Relaxed structures: Fm-3m NiSi2(111) on I-42d CuPN2(110)

4 cells of NiSi2(111) on 2 of CuPN2(110), with [1-21] along [1-10]; the film is strained by +0.9% and −4.4% in the plane and +1.5% along its normal. The learned potential PET-MAD placed the film on the substrate, for up to three pairs of terminations. DFT then relaxed up to 6 Å on each side of the interface, with the rest of the substrate held and the rest of the film rigid, and the same atoms of each slab alone.

The interface (24 Cu, 48 N, 16 Ni, 24 P and 32 Si atoms), relaxed in r2SCAN+rVV10:
144
Lattice="3.9928 4.8645 0 -5.9265 4.8645 0 0 0 44.8" pbc="T T F"
N -3.778 3.248 7.159
N 1.181 3.248 7.159
Cu -0.231 2.076 7.452
Cu -1.198 6.941 7.452
N -1.915 5.206 7.926
N 3.045 5.206 7.926
P -3.369 4.457 8.015
P 1.591 4.457 8.015
Cu -2.926 2.503 8.962
Cu 2.034 2.503 8.962
N -4.38 5.368 8.957
N 0.58 5.368 8.957
P -0.975 4.859 9.23
P 3.985 4.859 9.23
N -1.06 3.24 9.496
N -2.027 8.104 9.496
N -0.592 0.812 10.551
N -1.558 5.677 10.551
P -0.482 2.437 10.792
Cu -3.45 4.848 10.774
Cu 1.509 4.848 10.774
P -1.449 7.302 10.792
N 1.1 2.829 11.025
N 0.134 7.694 11.025
N -1.385 2.841 12.112
N -2.352 7.706 12.112
Cu 0 0 12.345
P -2.963 2.432 12.345
P 1.996 2.432 12.345
Cu -0.967 4.864 12.345
N -4.018 5.679 12.612
N 0.941 5.678 12.612
N -3.535 3.246 13.652
N 1.425 3.246 13.652
Cu -0.483 2.432 13.919
P -3.447 4.865 13.919
P 1.513 4.864 13.919
Cu -1.45 7.297 13.919
N -1.877 5.267 14.185
N 3.083 5.267 14.185
N -4.356 5.267 15.226
N 0.603 5.267 15.226
P 0 0 15.492
Cu -2.963 2.432 15.492
Cu 1.996 2.432 15.492
P -0.967 4.864 15.492
N -1.055 3.246 15.758
N -2.022 8.111 15.758
N -0.572 0.814 16.799
N -1.539 5.679 16.799
P -0.483 2.432 17.065
Cu -3.447 4.865 17.065
Cu 1.513 4.864 17.065
P -1.45 7.297 17.065
N 1.087 2.834 17.332
N 0.12 7.699 17.332
N -1.393 2.834 18.372
N -2.36 7.699 18.372
Cu 0 0 18.639
P -2.963 2.432 18.639
P 1.996 2.432 18.639
Cu -0.967 4.864 18.639
N -4.018 5.679 18.905
N 0.941 5.678 18.905
N -3.535 3.246 19.946
N 1.425 3.246 19.946
Cu -0.479 2.426 20.197
P -3.438 4.866 20.206
P 1.516 4.867 20.217
Cu -1.447 7.304 20.227
N -1.867 5.284 20.476
N 3.091 5.26 20.484
N -4.363 5.265 21.502
N 0.617 5.278 21.533
P -0.961 4.875 21.797
Cu -3.926 7.295 21.766
Cu 1.007 7.309 21.821
P -1.936 9.713 21.801
N -1.057 3.239 22.005
N -2.032 8.093 22.088
N -0.577 0.787 23.116
N -1.51 5.664 23.125
Cu -3.385 4.801 23.199
P -0.517 2.423 23.332
Cu 1.528 4.802 23.387
P -1.448 7.28 23.402
N 1.079 2.803 23.562
N 0.092 7.733 23.672
N -1.405 2.842 24.615
N -2.397 7.698 24.746
P -4.03 7.098 24.89
N -3.895 5.468 24.959
P 1.027 7.284 24.98
Cu -0.02 0.142 25.132
N 0.956 5.641 25.076
Cu -0.801 4.685 25.292
Si -2.824 4.957 26.301
Si -1.835 8.086 26.638
Si 1.259 5.572 26.803
Si 0.716 2.227 26.854
Ni 0.416 7.793 27.142
Ni 3.389 5.31 27.557
Ni -0.161 4.139 27.687
Ni -3.103 6.622 27.792
Si -0.96 6.162 28.241
Si -1.536 2.485 28.256
Si -4.409 4.873 28.307
Si 1.984 3.714 28.396
Si 0.373 7.754 29.698
Si 3.344 5.333 29.833
Si -0.195 4.134 29.901
Si -3.109 6.55 29.975
Ni -1.531 2.454 30.675
Ni 1.955 3.719 30.73
Ni -4.456 4.86 30.695
Ni -0.957 6.159 30.708
Si 0.611 2.027 31.45
Si -2.327 4.469 31.46
Si 1.128 5.698 31.517
Si -1.836 8.127 31.506
Si -1.522 2.446 33.024
Si 1.956 3.662 33.024
Si -4.486 4.878 33.024
Si -1.007 6.095 33.024
Ni 0.603 2.016 33.812
Ni -2.36 4.448 33.812
Ni 1.118 5.664 33.812
Ni -1.845 8.097 33.812
Si -0.233 4.019 34.641
Si 3.245 5.235 34.641
Si -3.196 6.451 34.641
Si 0.282 7.667 34.641
Si 0.61 2.023 36.177
Si -2.353 4.456 36.177
Si 1.125 5.672 36.177
Si -1.839 8.104 36.177
Ni -0.229 4.024 36.935
Ni 3.249 5.24 36.935
Ni -3.192 6.456 36.935
Ni 0.286 7.672 36.935
Si -1.581 2.378 37.723
Si 1.898 3.594 37.723
Si -4.544 4.81 37.723
Si -1.066 6.026 37.723

The strained slab of Fm-3m NiSi2(111) alone (16 Ni and 32 Si atoms), relaxed in r2SCAN+rVV10:
48
Lattice="3.9928 4.8645 0 -5.9265 4.8645 0 0 0 24" pbc="T T F"
Si 0.722 2.147 6.577
Si -2.242 4.579 6.577
Si 1.236 5.795 6.577
Si -1.727 8.227 6.577
Ni -0.115 4.148 7.331
Ni 3.363 5.365 7.331
Ni -3.079 6.581 7.331
Ni 0.399 7.797 7.331
Si -1.468 2.5 8.059
Si 2.01 3.716 8.059
Si -4.432 4.932 8.059
Si -0.954 6.148 8.059
Si -0.124 4.137 9.61
Si 3.353 5.353 9.61
Si -3.088 6.569 9.61
Si 0.39 7.785 9.61
Ni -1.475 2.492 10.429
Ni 2.003 3.708 10.429
Ni -4.438 4.924 10.429
Ni -0.96 6.14 10.429
Si 0.65 2.059 11.226
Si -2.314 4.491 11.226
Si 1.164 5.707 11.226
Si -1.799 8.139 11.226
Si -1.487 2.477 12.76
Si 1.991 3.693 12.76
Si -4.45 4.909 12.76
Si -0.972 6.125 12.76
Ni 0.639 2.046 13.549
Ni -2.325 4.479 13.549
Ni 1.153 5.695 13.549
Ni -1.81 8.127 13.549
Si -0.198 4.049 14.378
Si 3.28 5.265 14.378
Si -3.161 6.481 14.378
Si 0.317 7.697 14.378
Si 0.645 2.054 15.914
Si -2.318 4.486 15.914
Si 1.16 5.702 15.914
Si -1.803 8.135 15.914
Ni -0.193 4.054 16.672
Ni 3.285 5.27 16.672
Ni -3.156 6.486 16.672
Ni 0.322 7.702 16.672
Si -1.545 2.408 17.46
Si 1.933 3.624 17.46
Si -4.508 4.84 17.46
Si -1.03 6.056 17.46
